Relaxed structures from a DFT study of gaseous AlBr3(py); name: tribromo(pyridine)aluminium

They can include metastable forms and fragments. An ion may have rearranged or come apart. Learned potentials proposed many of the starting structures.

The neutral form of AlBr3(py) (1 Al, 3 Br, 5 C, 5 H and 1 N atoms, singlet), relaxed in ωB97X-D3(BJ):
15
pbc="F F F"
Al -1.296 -0.255 2.128
Br -0.716 -2.266 3.006
Br -0.595 1.558 3.3
Br -3.437 -0.097 1.392
C 0.599 -1.052 0.03
C 1.323 -0.911 -1.148
C 1.154 0.247 -1.905
C 0.265 1.227 -1.459
C -0.421 1.014 -0.273
N -0.252 -0.106 0.451
H 0.685 -1.934 0.668
H 2.006 -1.703 -1.46
H 1.71 0.387 -2.836
H 0.103 2.149 -2.021
H -1.129 1.743 0.127

The cation of AlBr3(py) (1 Al, 3 Br, 5 C, 5 H and 1 N atoms, charge +1, doublet), relaxed in ωB97X-D3(BJ):
15
pbc="F F F"
Al -1.285 -0.039 2.037
Br -0.329 -1.648 3.43
Br -1.917 1.93 2.795
Br -2.765 -1.837 1.892
C 0.2 -1.066 -0.16
C 0.939 -1.031 -1.33
C 1.202 0.206 -1.925
C 0.715 1.369 -1.326
C -0.018 1.264 -0.155
N -0.269 0.065 0.416
H -0.033 -2.005 0.344
H 1.303 -1.963 -1.767
H 1.784 0.262 -2.849
H 0.898 2.354 -1.76
H -0.424 2.139 0.358

The anion of AlBr3(py) (1 Al, 3 Br, 5 C, 5 H and 1 N atoms, charge -1, doublet), relaxed in ωB97X-D3(BJ):
15
pbc="F F F"
Al -2.156 0.93 0.519
Br -3.43 -0.556 1.744
Br -3.223 1.462 -1.463
Br -1.846 2.891 1.704
C 0.423 0.906 -0.589
C 1.662 0.426 -0.914
C 2.073 -0.877 -0.508
C 1.12 -1.628 0.244
C -0.109 -1.108 0.546
N -0.509 0.167 0.147
H 0.096 1.903 -0.894
H 2.332 1.069 -1.493
H 3.057 -1.277 -0.758
H 1.356 -2.637 0.596
H -0.847 -1.67 1.121

The neutral form of AlBr2(py) (1 Al, 2 Br, 5 C, 5 H and 1 N atoms, doublet), relaxed in ωB97X-D3(BJ):
14
pbc="F F F"
Al -0.594 2.601 -0.745
Br 1.159 3.032 -2.183
Br -0.381 3.664 1.292
C 0.351 -0.163 -1.103
C 0.53 -1.51 -0.818
C 0.12 -1.996 0.424
C -0.457 -1.112 1.337
C -0.602 0.221 0.978
N -0.207 0.682 -0.22
H 0.663 0.278 -2.052
H 0.991 -2.162 -1.562
H 0.249 -3.051 0.678
H -0.789 -1.446 2.322
H -1.035 0.961 1.654

The cation of AlBr2(py) (1 Al, 2 Br, 5 C, 5 H and 1 N atoms, charge +1, singlet), relaxed in ωB97X-D3(BJ):
14
pbc="F F F"
Al -0.02 2.565 -0.49
Br 0.809 3.119 -2.439
Br -0.868 3.781 1.122
C 0.483 -0.169 -1.056
C 0.506 -1.533 -0.827
C 0.016 -2.023 0.386
C -0.484 -1.128 1.335
C -0.481 0.225 1.046
N -0.004 0.695 -0.132
H 0.853 0.271 -1.985
H 0.904 -2.201 -1.594
H 0.024 -3.098 0.591
H -0.876 -1.473 2.294
H -0.861 0.97 1.748

The anion of AlBr2(py) (1 Al, 2 Br, 5 C, 5 H and 1 N atoms, charge -1, singlet), relaxed in ωB97X-D3(BJ):
14
pbc="F F F"
Al 2.003 -2.156 4.047
Br -0.213 -2.413 3
Br 2.897 -0.45 2.51
C 0.164 1.45 -1.765
C 0.771 0.88 -0.646
C 0.055 -0.059 0.098
C -1.237 -0.381 -0.318
C -1.751 0.248 -1.453
N -1.073 1.149 -2.173
H 0.701 2.193 -2.369
H 1.786 1.159 -0.349
H 0.493 -0.527 0.983
H -1.83 -1.111 0.24
H -2.765 0.017 -1.804
